Relaxed structures from a DFT study of P2 adsorbed on Si-terminated MnP-type RhSi(011) (axes b < a < c)

They can include metastable forms and reference structures, such as a clean host or a free molecule. Learned potentials proposed many of the starting structures, and made any amorphous part.

A slab (P2Rh48Si48), relaxed in rev-vdW-DF2 with the first 48 atoms held:
98
Lattice="13.2151 0 0 -5.5688 11.9845 0 0 0 22.5" pbc="T T F"
Si 12.645 1.027 6
Si 5.431 1.414 6
Si 7.949 4.023 6
Si 0.735 4.41 6
Si 3.253 7.019 6
Si 9.255 7.406 6
Si -1.443 10.016 6
Si 4.559 10.403 6
Rh 10.353 0.718 6.726
Rh 1.421 2.201 6.726
Rh 5.657 3.714 6.726
Rh 9.94 5.197 6.726
Rh 0.961 6.71 6.726
Rh 5.244 8.194 6.726
Rh -3.735 9.707 6.726
Rh 0.548 11.19 6.726
Rh 3.475 0.243 6.992
Rh 7.711 1.756 6.992
Rh -1.221 3.239 6.992
Rh 3.015 4.752 6.992
Rh 7.298 6.235 6.992
Rh -1.681 7.748 6.992
Rh 2.602 9.231 6.992
Rh 6.838 10.744 6.992
Si 3.701 2.543 7.718
Si 9.702 2.93 7.718
Si -0.995 5.539 7.718
Si 5.006 5.926 7.718
Si 7.524 8.535 7.718
Si 0.31 8.922 7.718
Si 2.828 11.531 7.718
Si -4.386 11.918 7.718
Si 0.161 2.173 8.795
Si 6.162 2.559 8.795
Si 8.68 5.169 8.795
Si 1.466 5.556 8.795
Si 3.984 8.165 8.795
Si -3.23 8.552 8.795
Si -0.712 11.161 8.795
Si 5.289 11.548 8.795
Rh 6.848 0.35 9.521
Rh 11.084 1.863 9.521
Rh 2.152 3.346 9.521
Rh 6.388 4.859 9.521
Rh -2.544 6.343 9.521
Rh 1.692 7.856 9.521
Rh 5.975 9.339 9.521
Rh -3.004 10.852 9.521
Rh 8.446 2.924 9.746
Rh -0.474 4.393 9.742
Rh 3.748 5.916 9.736
Rh 3.348 10.386 9.741
Rh 7.566 11.911 9.727
Rh 4.214 1.391 9.753
Rh 8.06 7.421 9.777
Rh -0.942 8.896 9.78
Si 9.13 0.709 10.49
Si 1.916 1.09 10.485
Si 4.423 3.712 10.482
Si 10.461 4.074 10.484
Si -0.26 6.688 10.483
Si 5.755 7.077 10.498
Si 8.233 9.732 10.48
Si 1.057 10.077 10.496
Si -2.406 9.78 11.548
Si 5.647 0.483 11.64
Si 9.454 6.424 11.637
Si 2.312 6.794 11.649
Si 11.734 0.774 11.676
Si 0.925 3.457 11.668
Si 7.011 3.798 11.67
Si 4.756 9.457 11.671
Rh 3.372 0.109 12.298
Rh 7.714 1.581 12.286
Rh -1.36 3.154 12.278
Rh 3.003 4.587 12.274
Rh 7.141 6.161 12.3
Rh 2.416 9.181 12.271
Rh 6.867 10.54 12.311
Rh 0.758 1.132 12.518
Rh 5.003 2.638 12.495
Rh 9.247 4.152 12.5
Rh 0.287 5.665 12.513
Rh 4.529 7.166 12.512
Rh -1.747 7.633 12.521
Rh 8.864 8.585 12.533
Rh 4.145 11.623 12.509
Rh -0.216 10.163 12.642
Si 9.953 1.938 13.041
Si 5.238 4.947 13.042
Si 2.71 2.349 13.057
Si -1.986 5.304 13.095
Si 0.598 7.934 13.087
Si 6.525 8.329 13.095
Si 1.839 11.342 13.083
Si -4.121 10.919 13.206
P -2.81 8.786 14.312
P -1.901 10.825 14.374

A slab (P2Rh48Si48), relaxed in rev-vdW-DF2 with the first 48 atoms held:
98
Lattice="13.2151 0 0 -5.5688 11.9845 0 0 0 22.5" pbc="T T F"
Si 12.645 1.027 6
Si 5.431 1.414 6
Si 7.949 4.023 6
Si 0.735 4.41 6
Si 3.253 7.019 6
Si 9.255 7.406 6
Si -1.443 10.016 6
Si 4.559 10.403 6
Rh 10.353 0.718 6.726
Rh 1.421 2.201 6.726
Rh 5.657 3.714 6.726
Rh 9.94 5.197 6.726
Rh 0.961 6.71 6.726
Rh 5.244 8.194 6.726
Rh -3.735 9.707 6.726
Rh 0.548 11.19 6.726
Rh 3.475 0.243 6.992
Rh 7.711 1.756 6.992
Rh -1.221 3.239 6.992
Rh 3.015 4.752 6.992
Rh 7.298 6.235 6.992
Rh -1.681 7.748 6.992
Rh 2.602 9.231 6.992
Rh 6.838 10.744 6.992
Si 3.701 2.543 7.718
Si 9.702 2.93 7.718
Si -0.995 5.539 7.718
Si 5.006 5.926 7.718
Si 7.524 8.535 7.718
Si 0.31 8.922 7.718
Si 2.828 11.531 7.718
Si -4.386 11.918 7.718
Si 0.161 2.173 8.795
Si 6.162 2.559 8.795
Si 8.68 5.169 8.795
Si 1.466 5.556 8.795
Si 3.984 8.165 8.795
Si -3.23 8.552 8.795
Si -0.712 11.161 8.795
Si 5.289 11.548 8.795
Rh 6.848 0.35 9.521
Rh 11.084 1.863 9.521
Rh 2.152 3.346 9.521
Rh 6.388 4.859 9.521
Rh -2.544 6.343 9.521
Rh 1.692 7.856 9.521
Rh 5.975 9.339 9.521
Rh -3.004 10.852 9.521
Rh 4.221 1.397 9.732
Rh 8.439 2.913 9.74
Rh -0.469 4.401 9.745
Rh 3.75 5.913 9.739
Rh 8.041 7.392 9.736
Rh -0.957 8.909 9.732
Rh 3.355 10.387 9.72
Rh 7.568 11.907 9.743
Si 9.12 0.705 10.512
Si 1.929 1.084 10.474
Si 4.431 3.698 10.489
Si 10.444 4.08 10.478
Si -0.288 6.716 10.507
Si 5.731 7.075 10.508
Si 8.253 9.694 10.495
Si 1.044 10.101 10.457
Si 2.273 6.752 11.596
Si 4.795 9.458 11.591
Si 5.62 0.417 11.652
Si 11.671 0.772 11.668
Si 0.911 3.445 11.665
Si 6.999 3.768 11.665
Si 9.44 6.458 11.673
Si -2.388 9.746 11.672
Rh 3.318 0.15 12.242
Rh 2.501 9.119 12.152
Rh 7.684 1.532 12.281
Rh -1.4 3.145 12.261
Rh 3.016 4.563 12.265
Rh 7.099 6.171 12.254
Rh -1.675 7.547 12.321
Rh 6.844 10.558 12.29
Rh -0.151 10.089 12.446
Rh 0.711 1.152 12.487
Rh 5.015 2.621 12.507
Rh 9.218 4.154 12.49
Rh 0.332 5.627 12.484
Rh 8.827 8.62 12.519
Rh 4.134 11.589 12.556
Rh 4.478 7.176 12.672
Si 2.707 2.328 13.042
Si -4.143 10.93 13.049
Si 9.903 1.934 13.063
Si 5.231 4.943 13.062
Si -1.987 5.32 13.05
Si 6.526 8.334 13.089
Si 0.59 7.924 13.265
Si 1.652 11.38 13.32
P 2.785 8.022 14.288
P 3.232 10.22 14.394

A slab (P2Rh48Si48), relaxed in rev-vdW-DF2 with the first 48 atoms held:
98
Lattice="13.2151 0 0 -5.5688 11.9845 0 0 0 22.5" pbc="T T F"
Si 12.645 1.027 6
Si 5.431 1.414 6
Si 7.949 4.023 6
Si 0.735 4.41 6
Si 3.253 7.019 6
Si 9.255 7.406 6
Si -1.443 10.016 6
Si 4.559 10.403 6
Rh 10.353 0.718 6.726
Rh 1.421 2.201 6.726
Rh 5.657 3.714 6.726
Rh 9.94 5.197 6.726
Rh 0.961 6.71 6.726
Rh 5.244 8.194 6.726
Rh -3.735 9.707 6.726
Rh 0.548 11.19 6.726
Rh 3.475 0.243 6.992
Rh 7.711 1.756 6.992
Rh -1.221 3.239 6.992
Rh 3.015 4.752 6.992
Rh 7.298 6.235 6.992
Rh -1.681 7.748 6.992
Rh 2.602 9.231 6.992
Rh 6.838 10.744 6.992
Si 3.701 2.543 7.718
Si 9.702 2.93 7.718
Si -0.995 5.539 7.718
Si 5.006 5.926 7.718
Si 7.524 8.535 7.718
Si 0.31 8.922 7.718
Si 2.828 11.531 7.718
Si -4.386 11.918 7.718
Si 0.161 2.173 8.795
Si 6.162 2.559 8.795
Si 8.68 5.169 8.795
Si 1.466 5.556 8.795
Si 3.984 8.165 8.795
Si -3.23 8.552 8.795
Si -0.712 11.161 8.795
Si 5.289 11.548 8.795
Rh 6.848 0.35 9.521
Rh 11.084 1.863 9.521
Rh 2.152 3.346 9.521
Rh 6.388 4.859 9.521
Rh -2.544 6.343 9.521
Rh 1.692 7.856 9.521
Rh 5.975 9.339 9.521
Rh -3.004 10.852 9.521
Rh 4.225 1.399 9.736
Rh 8.441 2.924 9.736
Rh -0.477 4.39 9.738
Rh 8.048 7.385 9.745
Rh -0.95 8.912 9.733
Rh 3.353 10.38 9.732
Rh 7.567 11.909 9.727
Rh 3.755 5.941 9.757
Si 9.126 0.706 10.474
Si 1.927 1.083 10.484
Si 4.422 3.716 10.475
Si 10.439 4.077 10.491
Si -0.277 6.699 10.476
Si 5.77 7.092 10.472
Si 8.242 9.707 10.463
Si 1.06 10.064 10.484
Si 9.435 6.439 11.642
Si 2.282 6.745 11.648
Si 5.609 0.425 11.654
Si 11.695 0.789 11.663
Si 0.902 3.44 11.669
Si 6.95 3.781 11.654
Si 4.772 9.387 11.684
Si -2.381 9.781 11.667
Rh 7.702 1.565 12.245
Rh 2.99 4.522 12.249
Rh 7.138 6.121 12.246
Rh 6.828 10.564 12.238
Rh 3.301 0.152 12.259
Rh -1.404 3.161 12.27
Rh -1.692 7.566 12.256
Rh 2.449 9.13 12.251
Rh 4.996 2.588 12.444
Rh 8.829 8.608 12.447
Rh 0.701 1.153 12.497
Rh 9.207 4.162 12.516
Rh 0.299 5.623 12.495
Rh 4.497 7.038 12.468
Rh -0.151 10.138 12.51
Rh 4.14 11.603 12.48
Si 9.916 1.935 13.039
Si 0.539 7.926 13.04
Si -4.168 10.916 13.042
Si 1.847 11.316 13.039
Si 2.695 2.322 13.07
Si -2.002 5.335 13.052
Si 6.584 8.394 13.233
Si 5.172 4.82 13.288
P 6.776 5.622 14.614
P 5.302 7.366 14.72

A slab (P2Rh48Si48), relaxed in rev-vdW-DF2 with the first 48 atoms held:
98
Lattice="13.2151 0 0 -5.5688 11.9845 0 0 0 22.5" pbc="T T F"
Si 12.645 1.027 6
Si 5.431 1.414 6
Si 7.949 4.023 6
Si 0.735 4.41 6
Si 3.253 7.019 6
Si 9.255 7.406 6
Si -1.443 10.016 6
Si 4.559 10.403 6
Rh 10.353 0.718 6.726
Rh 1.421 2.201 6.726
Rh 5.657 3.714 6.726
Rh 9.94 5.197 6.726
Rh 0.961 6.71 6.726
Rh 5.244 8.194 6.726
Rh -3.735 9.707 6.726
Rh 0.548 11.19 6.726
Rh 3.475 0.243 6.992
Rh 7.711 1.756 6.992
Rh -1.221 3.239 6.992
Rh 3.015 4.752 6.992
Rh 7.298 6.235 6.992
Rh -1.681 7.748 6.992
Rh 2.602 9.231 6.992
Rh 6.838 10.744 6.992
Si 3.701 2.543 7.718
Si 9.702 2.93 7.718
Si -0.995 5.539 7.718
Si 5.006 5.926 7.718
Si 7.524 8.535 7.718
Si 0.31 8.922 7.718
Si 2.828 11.531 7.718
Si -4.386 11.918 7.718
Si 0.161 2.173 8.795
Si 6.162 2.559 8.795
Si 8.68 5.169 8.795
Si 1.466 5.556 8.795
Si 3.984 8.165 8.795
Si -3.23 8.552 8.795
Si -0.712 11.161 8.795
Si 5.289 11.548 8.795
Rh 6.848 0.35 9.521
Rh 11.084 1.863 9.521
Rh 2.152 3.346 9.521
Rh 6.388 4.859 9.521
Rh -2.544 6.343 9.521
Rh 1.692 7.856 9.521
Rh 5.975 9.339 9.521
Rh -3.004 10.852 9.521
Rh 4.226 1.397 9.716
Rh 8.449 2.929 9.745
Rh -0.48 4.391 9.743
Rh 8.047 7.387 9.736
Rh -0.945 8.913 9.735
Rh 3.35 10.386 9.737
Rh 3.744 5.906 9.771
Rh 7.588 11.935 9.766
Si 9.119 0.714 10.481
Si 1.953 1.098 10.484
Si 4.424 3.695 10.49
Si 10.456 4.067 10.518
Si -0.256 6.697 10.475
Si 5.762 7.074 10.482
Si 8.253 9.701 10.487
Si 1.058 10.074 10.484
Si 11.668 0.801 11.65
Si 0.934 3.432 11.598
Si 2.311 6.805 11.645
Si 5.602 0.48 11.656
Si 6.994 3.803 11.669
Si 9.44 6.456 11.661
Si 4.742 9.463 11.667
Si -2.389 9.776 11.665
Rh 3.297 0.165 12.23
Rh -1.65 7.552 12.243
Rh 7.696 1.596 12.264
Rh -1.365 3.171 12.342
Rh 7.14 6.162 12.28
Rh 2.439 9.162 12.278
Rh 6.838 10.567 12.271
Rh 2.932 4.594 12.377
Rh 0.643 1.175 12.504
Rh 4.982 2.653 12.508
Rh 9.235 4.169 12.533
Rh 4.537 7.16 12.487
Rh 8.848 8.631 12.502
Rh -0.164 10.158 12.495
Rh 4.13 11.639 12.505
Rh 0.328 5.607 12.687
Si 6.534 8.342 13.041
Si 1.825 11.346 13.039
Si 9.915 1.955 13.064
Si 5.238 4.949 13.069
Si -2.003 5.352 13.083
Si 0.547 7.962 13.061
Si -4.145 10.944 13.076
Si 2.782 2.261 13.304
P 1.543 4.469 14.32
P 0.967 2.355 14.615

A slab (P2Rh48Si48), relaxed in rev-vdW-DF2 with the first 48 atoms held:
98
Lattice="13.2151 0 0 -5.5688 11.9845 0 0 0 22.5" pbc="T T F"
Si 12.645 1.027 6
Si 5.431 1.414 6
Si 7.949 4.023 6
Si 0.735 4.41 6
Si 3.253 7.019 6
Si 9.255 7.406 6
Si -1.443 10.016 6
Si 4.559 10.403 6
Rh 10.353 0.718 6.726
Rh 1.421 2.201 6.726
Rh 5.657 3.714 6.726
Rh 9.94 5.197 6.726
Rh 0.961 6.71 6.726
Rh 5.244 8.194 6.726
Rh -3.735 9.707 6.726
Rh 0.548 11.19 6.726
Rh 3.475 0.243 6.992
Rh 7.711 1.756 6.992
Rh -1.221 3.239 6.992
Rh 3.015 4.752 6.992
Rh 7.298 6.235 6.992
Rh -1.681 7.748 6.992
Rh 2.602 9.231 6.992
Rh 6.838 10.744 6.992
Si 3.701 2.543 7.718
Si 9.702 2.93 7.718
Si -0.995 5.539 7.718
Si 5.006 5.926 7.718
Si 7.524 8.535 7.718
Si 0.31 8.922 7.718
Si 2.828 11.531 7.718
Si -4.386 11.918 7.718
Si 0.161 2.173 8.795
Si 6.162 2.559 8.795
Si 8.68 5.169 8.795
Si 1.466 5.556 8.795
Si 3.984 8.165 8.795
Si -3.23 8.552 8.795
Si -0.712 11.161 8.795
Si 5.289 11.548 8.795
Rh 6.848 0.35 9.521
Rh 11.084 1.863 9.521
Rh 2.152 3.346 9.521
Rh 6.388 4.859 9.521
Rh -2.544 6.343 9.521
Rh 1.692 7.856 9.521
Rh 5.975 9.339 9.521
Rh -3.004 10.852 9.521
Rh 4.206 1.386 9.748
Rh 8.449 2.923 9.735
Rh -0.475 4.39 9.744
Rh 8.047 7.385 9.73
Rh -0.948 8.915 9.734
Rh 7.567 11.902 9.727
Rh 3.756 5.924 9.754
Rh 3.358 10.4 9.766
Si 8.288 9.698 10.435
Si 9.122 0.712 10.488
Si 1.908 1.075 10.55
Si 4.428 3.699 10.482
Si 10.453 4.084 10.501
Si -0.269 6.705 10.485
Si 5.761 7.071 10.494
Si 1.056 10.073 10.492
Si 11.751 0.872 11.541
Si 5.61 0.463 11.666
Si 0.925 3.442 11.678
Si 7.014 3.786 11.667
Si 9.445 6.452 11.659
Si 2.318 6.796 11.666
Si 4.745 9.425 11.654
Si -2.396 9.804 11.658
Rh 6.792 10.564 12.224
Rh 3.304 0.177 12.324
Rh 7.732 1.568 12.262
Rh -1.361 3.184 12.324
Rh 3.012 4.571 12.279
Rh 7.135 6.155 12.276
Rh -1.683 7.593 12.269
Rh 2.454 9.174 12.296
Rh 8.8 8.612 12.426
Rh 5.011 2.633 12.501
Rh 9.245 4.175 12.523
Rh 0.326 5.647 12.499
Rh 4.543 7.171 12.528
Rh -0.155 10.171 12.511
Rh 4.226 11.652 12.576
Rh 0.655 1.1 12.695
Si 0.547 7.952 13.04
Si 9.943 1.984 13.052
Si 2.69 2.345 13.098
Si 5.249 4.932 13.053
Si -1.978 5.368 13.065
Si 1.866 11.342 13.056
Si 6.538 8.266 13.206
Si -4.062 10.885 13.233
P 11.966 0.072 14.043
P 7.455 9.96 14.539
